Relaxed structures from a DFT study of the Σ7 (321)[-111] symmetric tilt grain boundary in CsCl-type RuAl

They can include metastable forms and reference structures, such as a clean host or a free molecule. Learned potentials proposed many of the starting structures, and made any amorphous part.

The cleaved cell (30 Al and 30 Ru atoms, net moment 3.4 μB), relaxed in r2SCAN under constraints:
60
Lattice="5.1668 0 0 1.7223 6.4441 0 0 0 37.3946" pbc="T T F"
Al 4.098 0.97 7.109
Ru 1.532 0.951 7.183
Ru 1.72 5.199 7.834
Al 4.318 5.112 7.886
Ru 5.253 2.818 8.478
Al 2.645 2.891 8.606
Ru 3.385 0.551 9.444
Al 0.801 0.517 9.514
Ru 3.421 4.679 10.232
Al 5.994 4.681 10.227
Ru 1.721 2.397 10.982
Al 4.32 2.402 10.959
Al 2.541 0.08 11.819
Ru 5.117 0.081 11.813
Al 2.507 4.223 12.644
Ru 5.103 4.225 12.64
Al 0.846 1.931 13.354
Ru 3.424 1.945 13.361
Ru 3.396 6.072 14.186
Al 5.988 6.089 14.185
Al 4.179 3.743 15.042
Ru 1.607 3.757 15.061
Al 2.628 1.495 15.687
Ru 5.193 1.501 15.769
Al 2.492 5.549 16.507
Ru 5.047 5.535 16.575
Al 5.999 3.393 17.672
Ru 3.419 3.356 17.798
Al 4.201 0.958 17.915
Ru 1.652 1.001 17.97
Ru 5.146 5.395 19.187
Al 2.592 5.356 19.277
Ru 5.318 1.306 20.06
Al 2.766 1.306 20.169
Ru 1.653 3.561 20.693
Al 4.243 3.592 20.746
Ru 3.459 5.895 21.607
Al 6.053 5.892 21.62
Ru 3.515 1.774 22.446
Al 0.939 1.764 22.471
Al 2.575 4.047 23.147
Ru 5.175 4.054 23.165
Ru 1.758 6.356 23.998
Al 4.34 6.356 23.997
Ru 1.783 2.213 24.822
Al 4.373 2.217 24.816
Ru 3.464 4.504 25.555
Al 6.052 4.513 25.555
Al 0.94 0.371 26.419
Ru 3.514 0.376 26.403
Al 2.656 2.671 27.202
Ru 5.245 2.665 27.187
Al 4.315 4.944 27.86
Ru 1.734 4.981 27.95
Al 4.445 0.878 28.785
Ru 1.889 0.792 28.911
Al 0.98 3.086 29.529
Ru 3.546 3.194 29.578
Ru 5.056 5.375 30.205
Al 2.454 5.404 30.286
